Relaxed structures from a DFT study of the reaction O-Hf(NEt2)3* → O-Hf(NEt2)(NEtCHMe)* + HNEt2 (hydrogen transfer between ligands; following O-H* + Hf(NEt2)4 → O-Hf(NEt2)3* + HNEt2; the grafted Hf is bonded to one O and one OH of the surface) on α-cristobalite SiO2(101) with 4.9 single silanols per nm²

They can include metastable forms and reference structures, such as a clean host or a free molecule. Learned potentials proposed many of the starting structures, and made any amorphous part.

A slab (C8H34HfN2O64Si32), relaxed in r2SCAN+rVV10 with the first 40 atoms held:
141
Lattice="12.8567 0 0 -2.0524 12.6918 0 0 0 27.5" pbc="T T F"
H 7.08 2.814 6
H 3.353 5.987 6
H -0.375 9.16 6
H 8.755 12.333 6
H 1.73 0.184 6.474
H 10.859 3.357 6.474
H 7.132 6.53 6.474
H 3.405 9.703 6.474
O 5.86 1.102 7.332
O 2.133 4.275 7.332
O 11.262 7.448 7.332
O 7.535 10.621 7.332
Si 6.589 2.542 7.355
Si 2.862 5.715 7.355
Si -0.866 8.888 7.355
Si 8.264 12.061 7.355
Si 2.254 0.294 7.843
O 9.266 0.518 7.774
Si 11.383 3.467 7.843
O 5.539 3.691 7.774
Si 7.656 6.64 7.843
O 1.812 6.864 7.774
Si 3.929 9.813 7.843
O 10.942 10.037 7.774
O 0 2.816 7.898
O 9.129 5.989 7.898
O 5.402 9.162 7.898
O 1.675 12.335 7.898
Si 5.232 0.017 8.345
O 2.383 1.84 8.29
Si 1.505 3.19 8.345
O 11.512 5.013 8.29
Si 10.634 6.363 8.345
O 7.785 8.186 8.29
Si 6.907 9.536 8.345
O 4.058 11.358 8.29
O 7.806 2.577 8.414
O 4.078 5.75 8.414
O 0.351 8.923 8.414
O 9.48 12.096 8.414
Si 1.651 8.063 8.847
Si 9.113 1.722 8.853
O 10.405 2.685 8.862
Si 5.376 4.892 8.859
O 6.678 5.85 8.86
O 2.951 9.024 8.863
Si 10.778 11.236 8.851
O -0.774 12.188 8.864
O 5.227 0.618 9.844
O 1.508 3.87 9.798
O 10.646 7.016 9.821
O 6.913 10.188 9.824
O 1.469 7.457 10.331
O 10.557 10.646 10.338
O 8.992 1.153 10.367
O 5.198 4.328 10.36
Si 0.848 3.666 11.25
O 9.1 5.434 11.236
O 5.385 8.596 11.249
Si 4.498 0.525 11.285
O 0.065 2.243 11.256
Si 9.943 6.816 11.252
Si 6.22 9.979 11.257
O 1.626 11.823 11.387
O 3.579 1.808 11.53
O -0.198 4.874 11.537
O 8.952 8.055 11.561
O 5.238 11.229 11.588
Si 9.449 1.449 11.898
Si 5.613 4.57 11.91
Si 1.897 7.736 11.865
Si 11.022 10.898 11.87
O 2.013 9.32 12.142
O -0.388 10.24 12.131
O 9.495 3.025 12.218
O 7.09 3.973 12.201
O 5.754 6.159 12.22
O 3.361 7.147 12.202
O -1.688 12.467 12.177
O 10.901 0.881 12.29
O 5.7 0.507 12.407
Si 12.491 1.194 12.424
O 2.004 3.758 12.355
Si 8.634 4.379 12.379
O 11.079 6.805 12.405
Si 4.913 7.521 12.38
O 7.357 9.991 12.41
Si 1.144 10.66 12.412
Si -0.427 5.961 12.714
Si 8.702 9.143 12.734
Si 5.018 12.408 12.659
O 8.338 0.684 12.819
Si 3.268 2.814 12.815
O 0.816 6.994 12.814
O 9.945 10.166 12.839
O 4.561 3.838 12.873
O 8.905 5.044 13.847
O 5.185 8.201 13.845
O 0.044 1.805 13.866
O 1.409 11.119 13.934
H 1.014 1.826 14.064
O 2.939 2.034 14.129
H 9.825 5.005 14.146
O -0.74 5.211 14.128
H 6.104 8.154 14.146
O 8.356 8.385 14.138
O 4.726 11.668 14.142
H -0.279 4.382 14.301
H 8.736 7.508 14.272
H 5.133 10.796 14.263
H 2.189 8.477 14.736
H 4.255 1.481 14.91
H 6.692 2.006 15.058
Hf 2.755 11.584 15.253
H 4.95 3.758 15.407
N 4.939 1.021 15.585
C 2 8.349 15.804
C 6.021 1.959 15.922
H 6.324 10.04 15.855
H 1.741 7.302 15.964
H 1.132 8.958 16.073
C 5.51 3.353 16.25
H 4.056 8.088 16.321
N 3.567 10.134 16.389
H 3.04 0.796 16.488
H 6.351 4.018 16.458
C 4.051 0.411 16.633
C 3.223 8.741 16.608
H 6.6 1.549 16.754
C 6.025 9.938 16.901
H 4.811 11.698 16.999
H 4.853 3.34 17.12
H 5.987 8.874 17.133
C 4.688 10.617 17.185
H 6.812 10.386 17.509
H 3.042 8.577 17.682
C 4.501 0.523 18.071
H 5.488 0.097 18.258
H 4.457 10.531 18.257
H 4.519 1.554 18.442
H 1.747 12.658 18.695

A slab (C8H34HfN2O64Si32), relaxed in r2SCAN+rVV10 with the first 40 atoms held:
141
Lattice="12.8567 0 0 -2.0524 12.6918 0 0 0 27.5" pbc="T T F"
H 7.08 2.814 6
H 3.353 5.987 6
H -0.375 9.16 6
H 8.755 12.333 6
H 1.73 0.184 6.474
H 10.859 3.357 6.474
H 7.132 6.53 6.474
H 3.405 9.703 6.474
O 5.86 1.102 7.332
O 2.133 4.275 7.332
O 11.262 7.448 7.332
O 7.535 10.621 7.332
Si 6.589 2.542 7.355
Si 2.862 5.715 7.355
Si -0.866 8.888 7.355
Si 8.264 12.061 7.355
Si 2.254 0.294 7.843
O 9.266 0.518 7.774
Si 11.383 3.467 7.843
O 5.539 3.691 7.774
Si 7.656 6.64 7.843
O 1.812 6.864 7.774
Si 3.929 9.813 7.843
O 10.942 10.037 7.774
O 0 2.816 7.898
O 9.129 5.989 7.898
O 5.402 9.162 7.898
O 1.675 12.335 7.898
Si 5.232 0.017 8.345
O 2.383 1.84 8.29
Si 1.505 3.19 8.345
O 11.512 5.013 8.29
Si 10.634 6.363 8.345
O 7.785 8.186 8.29
Si 6.907 9.536 8.345
O 4.058 11.358 8.29
O 7.806 2.577 8.414
O 4.078 5.75 8.414
O 0.351 8.923 8.414
O 9.48 12.096 8.414
Si 1.651 8.064 8.85
Si 10.776 11.236 8.85
Si 9.113 1.722 8.852
O 10.405 2.685 8.863
Si 5.376 4.891 8.859
O 6.678 5.85 8.861
O 2.951 9.023 8.864
O -0.774 12.186 8.864
O 5.24 0.619 9.846
O 1.507 3.866 9.799
O 10.651 7.011 9.823
O 6.919 10.192 9.822
O 1.466 7.474 10.342
O 10.535 10.645 10.332
O 8.991 1.152 10.367
O 5.196 4.32 10.357
O 9.119 5.414 11.238
O 5.405 8.571 11.221
Si 4.501 0.499 11.28
O 0.069 2.231 11.259
Si 0.853 3.654 11.254
Si 9.955 6.801 11.255
Si 6.23 9.96 11.252
O 1.626 11.796 11.335
O 3.583 1.778 11.543
O -0.188 4.865 11.548
O 8.957 8.034 11.567
O 5.236 11.196 11.598
Si 9.449 1.434 11.899
Si 5.617 4.553 11.907
Si 1.902 7.738 11.877
Si 11.015 10.885 11.859
O -0.393 10.216 12.083
O 9.497 3.007 12.234
O 7.097 3.958 12.191
O 5.756 6.14 12.222
O 3.371 7.147 12.19
O 2.014 9.319 12.185
O -1.684 12.451 12.179
O 10.901 0.864 12.285
O 5.686 0.449 12.424
Si 12.492 1.179 12.423
O 2.015 3.742 12.352
Si 8.639 4.365 12.381
O 11.092 6.797 12.408
Si 4.926 7.51 12.362
O 7.365 9.973 12.405
Si 1.127 10.66 12.384
Si -0.416 5.953 12.724
Si 8.707 9.125 12.736
Si 5.023 12.374 12.669
O 8.332 0.665 12.812
Si 3.273 2.795 12.82
O 0.83 6.985 12.828
O 9.95 10.149 12.84
O 4.572 3.813 12.872
O 8.899 5.035 13.848
O 5.21 8.206 13.815
O 0.04 1.788 13.867
O 1.344 11.185 13.891
H 1.009 1.81 14.069
O 2.937 2.028 14.139
O -0.734 5.207 14.138
H 6.125 8.141 14.125
O 8.359 8.37 14.141
H 9.816 4.993 14.155
O 4.748 11.64 14.162
H -0.271 4.38 14.317
H 8.735 7.493 14.277
H 5.117 10.748 14.265
H 4.263 1.512 14.917
H 6.66 2.106 14.925
H 2.011 8.834 15.141
Hf 2.726 11.631 15.18
H 4.905 3.793 15.468
N 4.981 1.059 15.56
H 3.455 7.998 15.65
C 6.064 2.015 15.84
C 2.704 8.722 15.983
H 6.087 9.45 16.082
N 3.331 10.027 16.222
C 5.544 3.383 16.251
H 6.378 4.069 16.411
C 4.154 0.441 16.645
H 3.149 0.864 16.616
H 6.72 1.598 16.608
H 1.43 7.25 16.905
H 5.271 8.109 16.889
C 5.561 9.155 16.993
H 4.962 3.325 17.171
C 1.939 8.175 17.181
C 4.358 10.055 17.256
H 4.718 11.088 17.345
H 1.191 8.893 17.523
H 6.267 9.228 17.821
C 4.75 0.46 18.034
H 2.603 7.95 18.017
H 5.755 0.033 18.08
H 3.924 9.811 18.235
H 4.815 1.466 18.465
H 2.073 12.55 18.695

A slab (C8H34HfN2O64Si32), relaxed in r2SCAN+rVV10 with the first 40 atoms held:
141
Lattice="12.8567 0 0 -2.0524 12.6918 0 0 0 27.5" pbc="T T F"
H 7.08 2.814 6
H 3.353 5.987 6
H -0.375 9.16 6
H 8.755 12.333 6
H 1.73 0.184 6.474
H 10.859 3.357 6.474
H 7.132 6.53 6.474
H 3.405 9.703 6.474
O 5.86 1.102 7.332
O 2.133 4.275 7.332
O 11.262 7.448 7.332
O 7.535 10.621 7.332
Si 6.589 2.542 7.355
Si 2.862 5.715 7.355
Si -0.866 8.888 7.355
Si 8.264 12.061 7.355
Si 2.254 0.294 7.843
O 9.266 0.518 7.774
Si 11.383 3.467 7.843
O 5.539 3.691 7.774
Si 7.656 6.64 7.843
O 1.812 6.864 7.774
Si 3.929 9.813 7.843
O 10.942 10.037 7.774
O 0 2.816 7.898
O 9.129 5.989 7.898
O 5.402 9.162 7.898
O 1.675 12.335 7.898
Si 5.232 0.017 8.345
O 2.383 1.84 8.29
Si 1.505 3.19 8.345
O 11.512 5.013 8.29
Si 10.634 6.363 8.345
O 7.785 8.186 8.29
Si 6.907 9.536 8.345
O 4.058 11.358 8.29
O 7.806 2.577 8.414
O 4.078 5.75 8.414
O 0.351 8.923 8.414
O 9.48 12.096 8.414
Si 9.109 1.721 8.849
O 10.406 2.679 8.865
Si 5.378 4.892 8.853
O 6.679 5.85 8.862
Si 1.65 8.064 8.854
O 2.953 9.021 8.862
Si 10.779 11.237 8.853
O -0.777 12.193 8.863
O 5.235 0.66 9.831
O 1.515 3.839 9.817
O 10.647 7.001 9.826
O 6.924 10.183 9.825
O 5.203 4.307 10.347
O 1.466 7.478 10.346
O 10.571 10.653 10.343
O 8.943 1.14 10.351
O 0.046 2.192 11.245
O 5.457 8.522 11.228
O 1.68 11.711 11.209
Si 4.516 0.429 11.259
Si 0.837 3.608 11.258
O 9.162 5.373 11.257
Si 9.97 6.777 11.267
Si 6.256 9.923 11.263
O 3.555 1.663 11.631
O -0.18 4.824 11.576
O 8.964 7.999 11.592
O 5.236 11.134 11.614
Si 9.418 1.381 11.88
Si 5.654 4.536 11.886
Si 1.927 7.719 11.883
Si 11.064 10.87 11.874
O 3.398 7.106 12.149
O -0.338 10.231 12.108
O 10.872 0.77 12.191
O 9.509 2.946 12.242
O 7.121 3.919 12.171
O 5.785 6.107 12.231
O 2.043 9.287 12.223
O -1.666 12.441 12.218
O 5.698 0.402 12.396
Si 12.436 1.133 12.389
O 1.99 3.637 12.382
Si 8.666 4.316 12.389
O 11.123 6.792 12.401
Si 4.947 7.477 12.371
O 7.403 9.963 12.402
Si 1.201 10.665 12.378
Si -0.399 5.936 12.736
Si 8.738 9.111 12.749
Si 5.018 12.307 12.683
O 8.328 0.604 12.81
Si 3.308 2.785 12.797
O 4.589 3.785 12.834
O 0.867 6.936 12.827
O 9.997 10.117 12.836
O 5.202 8.155 13.827
O 1.489 11.345 13.785
O -0.141 1.784 13.853
O 8.91 4.966 13.864
H 0.781 1.761 14.158
O 2.973 2.128 14.217
H 9.826 4.944 14.176
O -0.749 5.208 14.152
H 6.106 8.099 14.164
O 8.385 8.393 14.167
O 4.679 11.655 14.184
H 6.186 1.795 14.296
H -0.294 4.385 14.359
H 8.826 7.563 14.378
H 5.207 10.934 14.549
H 3.719 1.779 14.87
C 5.993 2.082 15.334
H 5.708 3.139 15.278
Hf 2.704 11.929 15.269
H 8.08 2.512 15.668
H 2.911 8.697 15.738
N 4.86 1.277 15.831
C 7.276 1.946 16.144
H 7.588 0.9 16.217
H -0.619 10.796 16.363
H 4.505 8.717 16.478
H 3.304 3.44 16.558
C 3.468 9.03 16.62
C 3.379 10.535 16.812
N 2.015 11.074 16.868
C 4.415 1.681 17.182
H 7.156 2.331 17.158
H 4.906 3.81 17.206
C 4.041 3.154 17.31
H 3.549 1.066 17.431
C -0.367 11.12 17.375
H -0.387 12.212 17.395
H 3.08 8.467 17.48
H 4.001 10.869 17.657
H 0.987 9.497 17.772
C 1.004 10.595 17.77
H 5.181 1.433 17.927
H -1.14 10.757 18.055
H 3.612 3.336 18.297
H 1.245 10.902 18.8

A slab (C8H34HfN2O64Si32), relaxed in r2SCAN+rVV10 with the first 40 atoms held:
141
Lattice="12.8567 0 0 -2.0524 12.6918 0 0 0 27.5" pbc="T T F"
H 7.08 2.814 6
H 3.353 5.987 6
H -0.375 9.16 6
H 8.755 12.333 6
H 1.73 0.184 6.474
H 10.859 3.357 6.474
H 7.132 6.53 6.474
H 3.405 9.703 6.474
O 5.86 1.102 7.332
O 2.133 4.275 7.332
O 11.262 7.448 7.332
O 7.535 10.621 7.332
Si 6.589 2.542 7.355
Si 2.862 5.715 7.355
Si -0.866 8.888 7.355
Si 8.264 12.061 7.355
Si 2.254 0.294 7.843
O 9.266 0.518 7.774
Si 11.383 3.467 7.843
O 5.539 3.691 7.774
Si 7.656 6.64 7.843
O 1.812 6.864 7.774
Si 3.929 9.813 7.843
O 10.942 10.037 7.774
O 0 2.816 7.898
O 9.129 5.989 7.898
O 5.402 9.162 7.898
O 1.675 12.335 7.898
Si 5.232 0.017 8.345
O 2.383 1.84 8.29
Si 1.505 3.19 8.345
O 11.512 5.013 8.29
Si 10.634 6.363 8.345
O 7.785 8.186 8.29
Si 6.907 9.536 8.345
O 4.058 11.358 8.29
O 7.806 2.577 8.414
O 4.078 5.75 8.414
O 0.351 8.923 8.414
O 9.48 12.096 8.414
Si 1.651 8.063 8.847
Si 9.113 1.722 8.854
O 10.405 2.684 8.863
Si 5.376 4.892 8.86
O 6.678 5.85 8.86
O 2.951 9.023 8.863
Si 10.779 11.236 8.851
O -0.774 12.188 8.864
O 5.225 0.619 9.843
O 1.507 3.872 9.797
O 10.641 7.013 9.823
O 6.922 10.189 9.822
O 1.465 7.461 10.332
O 10.562 10.645 10.338
O 8.989 1.152 10.369
O 5.199 4.336 10.365
Si 0.843 3.671 11.248
O 9.096 5.434 11.246
O 5.386 8.595 11.238
Si 6.221 9.978 11.25
Si 4.499 0.53 11.285
O 0.059 2.249 11.256
Si 9.938 6.817 11.255
O 1.622 11.831 11.393
O 3.585 1.818 11.527
O -0.202 4.881 11.533
O 8.948 8.058 11.563
O 5.233 11.227 11.566
Si 9.442 1.444 11.902
Si 5.607 4.578 11.917
Si 1.892 7.742 11.865
Si 11.022 10.903 11.87
O 2.01 9.327 12.145
O -0.388 10.25 12.143
O 9.481 3.019 12.222
O 7.082 3.98 12.218
O 5.747 6.166 12.232
O 3.357 7.153 12.197
O -1.69 12.473 12.171
O 10.897 0.884 12.29
O 5.704 0.508 12.404
Si 12.487 1.199 12.423
O 2 3.765 12.352
Si 8.629 4.378 12.39
O 11.075 6.809 12.407
Si 4.908 7.531 12.377
O 7.351 9.994 12.408
Si 1.145 10.668 12.42
Si 5.015 12.395 12.649
Si -0.43 5.965 12.713
Si 8.698 9.148 12.734
O 8.336 0.668 12.822
Si 3.262 2.821 12.812
O 0.812 7 12.814
O 9.941 10.171 12.835
O 4.554 3.845 12.88
O 5.173 8.232 13.834
O 0.042 1.808 13.865
O 8.908 5.037 13.858
O 1.418 11.129 13.941
H 1.014 1.829 14.058
O 2.918 2.029 14.115
H 9.831 5.005 14.148
O -0.742 5.212 14.125
O 8.353 8.395 14.139
O 4.72 11.62 14.116
H 6.087 8.177 14.15
H 5.089 10.724 14.194
H -0.28 4.383 14.297
H 8.744 7.527 14.286
H 2.102 8.483 14.741
H 6.024 2.622 14.814
H 4.189 1.43 14.87
Hf 2.77 11.587 15.256
N 4.924 1.038 15.542
H 7.705 0.96 15.666
C 5.886 2.131 15.781
C 1.929 8.347 15.809
H 6.292 10.041 15.836
H 1.662 7.302 15.965
H 1.072 8.963 16.098
C 7.235 1.696 16.322
H 3.989 8.056 16.294
H 7.902 2.559 16.375
H 5.426 2.871 16.444
N 3.532 10.108 16.387
H 3.054 0.793 16.488
C 4.076 0.431 16.625
C 3.169 8.718 16.598
C 5.991 9.889 16.875
H 4.787 11.651 17.023
H 5.944 8.815 17.055
C 4.66 10.567 17.186
H 7.162 1.274 17.325
H 6.782 10.299 17.505
H 3.001 8.549 17.672
C 4.536 0.617 18.052
H 5.489 0.134 18.278
H 4.63 1.672 18.336
H 4.433 10.459 18.257
H 3.793 0.171 18.715

A slab (C8H34HfN2O64Si32), relaxed in r2SCAN+rVV10 with the first 40 atoms held:
141
Lattice="12.8567 0 0 -2.0524 12.6918 0 0 0 27.5" pbc="T T F"
H 7.08 2.814 6
H 3.353 5.987 6
H -0.375 9.16 6
H 8.755 12.333 6
H 1.73 0.184 6.474
H 10.859 3.357 6.474
H 7.132 6.53 6.474
H 3.405 9.703 6.474
O 5.86 1.102 7.332
O 2.133 4.275 7.332
O 11.262 7.448 7.332
O 7.535 10.621 7.332
Si 6.589 2.542 7.355
Si 2.862 5.715 7.355
Si -0.866 8.888 7.355
Si 8.264 12.061 7.355
Si 2.254 0.294 7.843
O 9.266 0.518 7.774
Si 11.383 3.467 7.843
O 5.539 3.691 7.774
Si 7.656 6.64 7.843
O 1.812 6.864 7.774
Si 3.929 9.813 7.843
O 10.942 10.037 7.774
O 0 2.816 7.898
O 9.129 5.989 7.898
O 5.402 9.162 7.898
O 1.675 12.335 7.898
Si 5.232 0.017 8.345
O 2.383 1.84 8.29
Si 1.505 3.19 8.345
O 11.512 5.013 8.29
Si 10.634 6.363 8.345
O 7.785 8.186 8.29
Si 6.907 9.536 8.345
O 4.058 11.358 8.29
O 7.806 2.577 8.414
O 4.078 5.75 8.414
O 0.351 8.923 8.414
O 9.48 12.096 8.414
Si 1.651 8.063 8.847
Si 9.113 1.723 8.852
O 10.405 2.685 8.862
Si 5.376 4.892 8.859
O 6.677 5.851 8.86
O 2.951 9.023 8.863
Si 10.778 11.236 8.852
O -0.774 12.188 8.864
O 5.225 0.618 9.844
O 1.509 3.872 9.797
O 10.645 7.016 9.821
O 6.914 10.187 9.825
O 1.467 7.456 10.331
O 10.56 10.646 10.339
O 8.993 1.153 10.367
O 5.2 4.329 10.36
Si 0.846 3.67 11.249
O 9.092 5.442 11.239
Si 4.496 0.528 11.285
O 0.061 2.248 11.255
Si 9.941 6.821 11.252
O 5.38 8.601 11.25
Si 6.219 9.982 11.257
O 1.623 11.827 11.392
O 3.578 1.812 11.528
O -0.199 4.88 11.534
O 8.954 8.065 11.558
O 5.239 11.235 11.583
Si 9.449 1.454 11.897
Si 5.611 4.573 11.911
Si 1.894 7.737 11.864
Si 11.022 10.903 11.871
O 2.01 9.322 12.137
O -0.39 10.246 12.141
O 9.493 3.03 12.211
O 7.087 3.977 12.21
O 5.751 6.163 12.219
O 3.358 7.147 12.2
O -1.688 12.473 12.172
O 10.899 0.887 12.292
O 5.699 0.511 12.406
Si 12.49 1.199 12.423
O 2.001 3.761 12.355
Si 8.632 4.383 12.381
O 11.075 6.808 12.406
Si 4.909 7.524 12.38
O 7.352 9.993 12.412
Si 1.145 10.661 12.416
Si -0.43 5.964 12.713
Si 8.701 9.149 12.734
Si 5.018 12.413 12.655
O 8.336 0.691 12.818
Si 3.265 2.817 12.814
O 0.812 6.998 12.815
O 9.94 10.176 12.84
O 4.558 3.842 12.873
O 5.177 8.204 13.845
O 0.045 1.809 13.864
O 8.907 5.042 13.851
O 1.418 11.115 13.939
H 1.016 1.829 14.062
O 2.936 2.036 14.127
H 9.829 5.005 14.145
O -0.743 5.211 14.125
O 8.359 8.387 14.136
O 4.728 11.67 14.137
H 6.094 8.154 14.152
H -0.28 4.382 14.297
H 8.743 7.512 14.27
H 5.135 10.796 14.252
H 2.247 8.447 14.735
H 4.254 1.484 14.91
H 6.682 2.024 15.035
Hf 2.765 11.587 15.253
H 4.935 3.765 15.409
N 4.942 1.026 15.582
C 2.049 8.323 15.801
H 6.335 10.045 15.817
C 6.021 1.971 15.907
H 1.807 7.274 15.968
H 1.167 8.918 16.058
C 5.507 3.361 16.244
H 4.103 8.099 16.336
H 6.345 4.031 16.445
N 3.585 10.137 16.384
H 3.051 0.794 16.495
C 4.064 0.414 16.636
C 3.259 8.741 16.612
H 6.614 1.564 16.732
C 6.052 9.964 16.87
H 4.824 11.716 16.959
H 4.86 3.342 17.122
H 6.03 8.904 17.125
C 4.712 10.636 17.161
H 6.844 10.432 17.456
H 3.073 8.584 17.686
C 4.519 0.534 18.073
H 4.495 10.563 18.237
H 5.519 0.135 18.252
H 4.512 1.565 18.446
H 1.785 12.649 18.7
